Relaxed surfaces of Al4SiC4 (Pnma)

Miller indices refer to the conventional cell with roughly a = 21.7 Å, b = 3.3 Å, c = 5.7 Å. A slab's termination, or an adsorbate's site, needn't be the most stable one. Unless it was free, the lattice is the bulk crystal's, which may come from another functional.

A (102) slab (64 Al, 64 C and 16 Si atoms), relaxed in r2SCAN:
144
Lattice="3.2632 0 0 0 43.6798 0 0 0 28.5513" pbc="T T F"
Al 0.816 38.123 6.852
C 0.816 36.179 7.342
C 2.447 38.627 7.597
Al 0.816 34.345 7.766
Si 2.447 36.775 8.193
C 2.447 33.479 8.678
C 2.447 28.062 9.149
Al 2.447 30.052 9.067
Al 2.447 39.661 9.249
C 2.447 41.76 9.497
Al 2.447 43.638 9.451
Al 0.816 21.49 9.566
Al 0.816 32.62 9.648
C 0.816 19.626 9.653
Si 2.447 26.365 9.671
Al 0.816 17.666 9.812
C 0.816 30.648 9.861
C 2.447 36.628 10.025
C 0.816 1.018 10.146
Al 0.816 28.407 10.133
C 2.447 22.615 10.203
C 0.816 25.71 10.326
Al 2.447 34.753 10.344
C 0.816 14.62 10.41
C 0.816 39.469 10.416
Si 0.816 41.375 10.386
Al 0.816 5.13 10.659
C 2.447 17.216 10.685
Al 2.447 19.449 10.693
Al 2.447 2.157 10.759
C 2.447 4.119 10.759
Al 0.816 12.802 10.821
Al 0.816 23.755 10.773
Al 0.816 37.417 10.761
Si 2.447 15.301 10.971
C 0.816 33.837 11.381
C 2.447 11.951 11.77
Si 0.816 30.44 11.816
Al 0.816 0.24 12.039
C 0.816 28.561 12.038
C 2.447 6.589 12.117
Al 2.447 8.58 12.226
Al 2.447 22.053 12.178
C 0.816 41.983 12.195
Al 0.816 26.5 12.327
Al 0.816 39.685 12.347
Al 2.447 33.046 12.415
C 2.447 31.088 12.541
Si 2.447 4.722 12.56
C 2.447 20.161 12.574
Al 0.816 11.122 12.737
Al 2.447 17.324 12.655
C 2.447 1.347 12.892
C 0.816 23.203 12.896
C 0.816 37.078 12.872
C 0.816 9.16 12.995
C 2.447 15.223 13.018
Al 2.447 28.515 13.067
Al 0.816 35.111 13.066
Al 0.816 6.829 13.231
Al 2.447 41.643 13.194
Al 2.447 13.296 13.331
C 2.447 26.219 13.347
C 0.816 4.334 13.44
Si 0.816 19.69 13.418
C 2.447 39.594 13.412
C 0.816 17.812 13.597
Si 2.447 37.718 13.609
Al 0.816 2.369 13.687
Al 2.447 24.285 13.686
Al 0.816 15.741 13.97
C 2.447 34.254 14.101
C 0.816 12.39 14.45
Al 2.447 30.903 14.582
Al 2.447 0.596 14.864
Si 0.816 8.926 14.943
Al 0.816 22.359 14.865
C 2.447 28.833 14.955
C 0.816 7.05 15.14
Si 2.447 26.955 15.133
C 2.447 42.31 15.111
C 0.816 20.426 15.204
Al 0.816 33.348 15.22
Al 2.447 39.815 15.32
Al 0.816 5.001 15.358
Al 2.447 11.533 15.486
Al 0.816 18.129 15.484
C 0.816 31.422 15.533
C 2.447 37.484 15.556
C 0.816 1.618 15.659
C 2.447 9.566 15.679
C 2.447 23.441 15.655
Al 2.447 35.523 15.814
Al 0.816 29.32 15.896
C 0.816 15.556 16.01
C 0.816 26.484 15.977
Si 0.816 41.922 15.992
Al 0.816 13.598 16.136
Al 2.447 6.96 16.204
Al 2.447 20.144 16.225
Al 0.816 38.064 16.325
C 2.447 4.661 16.356
Al 0.816 24.591 16.373
C 0.816 40.055 16.435
Al 2.447 2.724 16.512
C 2.447 18.083 16.513
Si 2.447 16.204 16.735
C 0.816 34.693 16.781
C 2.447 12.807 17.171
Si 0.816 31.343 17.58
Al 2.447 33.842 17.73
Al 0.816 0.808 17.793
Al 2.447 9.227 17.79
Al 2.447 22.889 17.779
C 0.816 42.525 17.793
Al 0.816 27.195 17.858
C 0.816 29.428 17.866
Al 2.447 41.514 17.892
C 2.447 7.175 18.136
C 2.447 32.025 18.141
Si 2.447 5.27 18.165
Al 0.816 11.891 18.207
C 2.447 20.934 18.226
C 0.816 24.029 18.349
C 2.447 1.947 18.406
Al 2.447 18.237 18.418
C 0.816 10.016 18.527
C 2.447 15.996 18.691
Al 2.447 28.978 18.74
Al 2.447 14.024 18.903
Si 0.816 20.28 18.881
C 2.447 27.018 18.899
Al 2.447 25.155 18.986
Al 0.816 3.006 19.1
C 0.816 4.884 19.054
Al 0.816 6.983 19.302
C 0.816 18.582 19.402
Al 0.816 16.592 19.484
C 0.816 13.165 19.873
Si 0.816 9.869 20.358
Al 2.447 12.299 20.785
C 0.816 8.017 20.954
C 2.447 10.465 21.209
Al 2.447 8.521 21.7
